Relaxed point defects in FeWAl2Si2 (F222)

Each is one defect in a periodic cell, named by the atoms that it adds and removes. Nearby atoms may have rearranged, and its site needn't be the most stable one. Unless it was free, the lattice is the bulk crystal's, which may come from another functional.

One Fe vacancy (Al32Fe15Si32W16), relaxed in r2SCAN:
95
Lattice="7.8755 0 -8.7079 -7.8755 0 -8.7079 -23.6266 9.1203 0" pbc="T T T"
Si -3.306 1.132 -15.249
W -9.837 3.418 -15.237
Si -7.24 3.421 -15.246
Si -16.387 5.699 -15.246
W -13.789 5.703 -15.237
Si -20.321 7.988 -15.249
Fe -7.878 2.274 -13.053
Al -5.251 2.267 -13.053
Al -2.625 2.267 -13.071
Al -14.434 4.56 -13.062
Fe -11.813 4.56 -13.062
Al -9.193 4.56 -13.062
Fe -15.749 6.847 -13.053
Al -21.002 6.853 -13.071
Al -18.376 6.853 -13.053
Al 1.315 0.008 -13.045
Al -24.942 9.113 -13.045
Si -7.258 1.131 -10.912
Si -4.57 1.132 -10.875
W -1.97 1.143 -10.882
Si 0.627 1.139 -10.877
W -13.789 3.418 -10.887
Si -11.175 3.425 -10.879
Si -8.511 3.42 -10.9
W -5.903 3.423 -10.884
Si -3.3 3.42 -10.898
Si -20.327 5.7 -10.898
W -17.724 5.697 -10.884
Si -15.116 5.701 -10.9
Si -12.451 5.695 -10.879
W -9.837 5.703 -10.887
Si -24.254 7.981 -10.877
W -21.657 7.977 -10.882
Si -19.057 7.988 -10.875
Si -16.369 7.99 -10.912
Al -5.322 0 -8.708
Al -2.664 0 -8.708
Fe 0 0 -8.708
Al 2.664 0 -8.708
Al 5.322 0 -8.708
Fe -11.815 2.285 -8.712
Al -9.213 2.315 -8.734
Al -6.538 2.315 -8.682
Fe -3.936 2.285 -8.704
Al -1.314 2.27 -8.703
Al 1.314 2.27 -8.713
Al -18.381 4.54 -8.713
Al -13.121 4.54 -8.703
Fe -15.751 4.562 -8.708
Al -10.506 4.581 -8.703
Fe -7.876 4.559 -8.708
Al -5.245 4.581 -8.713
Fe -19.691 6.836 -8.704
Al -17.089 6.805 -8.682
Al -14.413 6.805 -8.734
Fe -11.811 6.836 -8.712
Al -24.94 6.851 -8.713
Al -22.313 6.851 -8.703
Si -8.493 1.131 -6.504
W -5.903 1.145 -6.514
Si -3.292 1.141 -6.522
Si -0.627 1.139 -6.539
W 1.97 1.143 -6.534
Si -12.451 3.42 -6.518
W -9.848 3.423 -6.532
Si -7.24 3.42 -6.516
Si -4.576 3.425 -6.537
Si -19.051 5.695 -6.537
Si -16.386 5.701 -6.516
W -13.778 5.697 -6.532
Si -11.175 5.7 -6.518
W -25.596 7.977 -6.534
Si -22.999 7.981 -6.539
Si -20.335 7.979 -6.522
W -17.724 7.976 -6.514
Si -15.134 7.99 -6.504
Fe -3.938 0.003 -4.354
Al -1.315 0.008 -4.371
Fe -7.873 2.274 -4.363
Al -5.241 2.288 -4.358
Al -2.635 2.288 -4.35
Al -14.433 4.56 -4.354
Fe -11.813 4.56 -4.354
Al -9.193 4.56 -4.354
Al -20.992 6.832 -4.35
Al -18.386 6.832 -4.358
Fe -15.753 6.847 -4.363
Al -22.312 9.113 -4.371
Fe -19.689 9.117 -4.354
Si -4.584 1.141 -2.186
W -1.973 1.145 -2.194
Si -8.511 3.421 -2.17
Si -15.115 5.699 -2.17
W -21.654 7.976 -2.194
Si -19.043 7.979 -2.186
